Relaxed structures from a DFT study of these cases:
- butanal adsorbed on TiN(111), with a full layer of O in the places of the next N, and H on one O in three
- the reaction O-H* + butanal → O-(butanal·H)* on TiN(111), with a full layer of O in the places of the next N, and H on one O in three
- the reaction butanal → C4H7O* + H* (by C-H scission) on TiN(111), with a full layer of O in the places of the next N, and H on one O in three

They can include metastable forms and reference structures, such as a clean host or a free molecule. Learned potentials proposed many of the starting structures, and made any amorphous part.

A slab (C4H12N36O25Ti48), relaxed in r2SCAN+rVV10 with the first 48 atoms held:
125
Lattice="10.3475 0 0 -5.1737 8.9612 0 0 0 30" pbc="T T F"
O 1.725 0 6
O 6.898 0 6
O -0.862 1.494 6
O 4.312 1.494 6
O 1.725 2.987 6
O 6.898 2.987 6
O -0.862 4.481 6
O 4.312 4.481 6
O -3.449 5.974 6
O 1.725 5.974 6
O -0.862 7.468 6
O 4.312 7.468 6
Ti 3.449 0 6.95
Ti 8.623 0 6.95
Ti 0.862 1.494 6.95
Ti 6.036 1.494 6.95
Ti -1.725 2.987 6.95
Ti 3.449 2.987 6.95
Ti 0.862 4.481 6.95
Ti 6.036 4.481 6.95
Ti -1.725 5.974 6.95
Ti 3.449 5.974 6.95
Ti -4.312 7.468 6.95
Ti 0.862 7.468 6.95
N 0 0 8.169
N 5.174 0 8.169
N 2.587 1.494 8.169
N 7.761 1.494 8.169
N 0 2.987 8.169
N 5.174 2.987 8.169
N -2.587 4.481 8.169
N 2.587 4.481 8.169
N 0 5.974 8.169
N 5.174 5.974 8.169
N -2.587 7.468 8.169
N 2.587 7.468 8.169
Ti 1.725 0 9.389
Ti 6.898 0 9.389
Ti -0.862 1.494 9.389
Ti 4.312 1.494 9.389
Ti 1.725 2.987 9.389
Ti 6.898 2.987 9.389
Ti -0.862 4.481 9.389
Ti 4.312 4.481 9.389
Ti -3.449 5.974 9.389
Ti 1.725 5.974 9.389
Ti -0.862 7.468 9.389
Ti 4.312 7.468 9.389
N 0.862 1.495 10.614
N 6.036 1.503 10.614
N 3.453 2.986 10.611
N 8.623 2.984 10.617
N 0.858 4.468 10.613
N 6.034 4.481 10.614
N -1.729 5.974 10.612
N 3.448 5.979 10.615
N -4.305 7.469 10.615
N 0.864 7.462 10.612
N -1.723 8.957 10.612
N 3.446 8.958 10.615
Ti 5.198 0.01 11.836
Ti 2.588 1.488 11.84
Ti 7.757 1.482 11.844
Ti 2.587 4.484 11.835
Ti 7.757 4.474 11.849
Ti 0.003 5.956 11.832
Ti 5.172 5.982 11.845
Ti -5.174 8.96 11.842
Ti -0.012 2.975 11.868
Ti 5.177 2.993 11.862
Ti -2.588 7.468 11.851
Ti 2.581 7.477 11.853
N 4.297 1.504 13.057
N 9.48 1.493 13.081
N 1.716 2.985 13.073
N 6.893 2.988 13.08
N -0.854 4.476 13.06
N 4.322 4.458 13.064
N -3.44 5.978 13.078
N 1.73 5.993 13.065
N -0.876 7.467 13.061
N 4.294 7.47 13.072
N -3.442 8.948 13.07
N 1.733 8.948 13.085
Ti 8.7 0.046 14.19
Ti 0.911 1.415 14.246
Ti 5.989 1.44 14.194
Ti -1.759 3.054 14.206
Ti 0.901 4.552 14.234
Ti 3.499 5.859 14.2
Ti 0.711 7.475 14.193
Ti 5.974 7.468 14.241
Ti 3.475 0.079 14.259
Ti 3.364 2.993 14.273
Ti 6.073 4.551 14.272
Ti -1.7 5.883 14.265
O 2.581 1.488 15.291
O 2.577 4.49 15.288
O 7.76 4.468 15.31
O 0.036 5.997 15.291
O 5.159 5.987 15.302
O 0.009 8.943 15.274
O 5.161 8.944 15.294
O 0.015 2.993 15.38
O 5.158 2.987 15.357
O -2.582 7.465 15.388
O 7.708 1.477 15.536
O 2.897 7.289 15.957
H 5.406 2.771 16.284
H 0.097 3.061 16.336
H 3.784 7.068 16.319
H -2.565 7.472 16.35
H 2.244 6.775 16.461
C 7.595 1.666 16.875
H 9.633 1.037 17.062
O 6.561 2.055 17.377
C 8.829 1.418 17.691
H -1.145 3.555 17.753
H 1.046 2.37 18.284
H 8.585 0.643 18.425
C -1.104 2.697 18.437
C 0.284 2.56 19.047
H 8.499 2.915 19.205
H 0.57 3.465 19.584
H 0.32 1.726 19.75
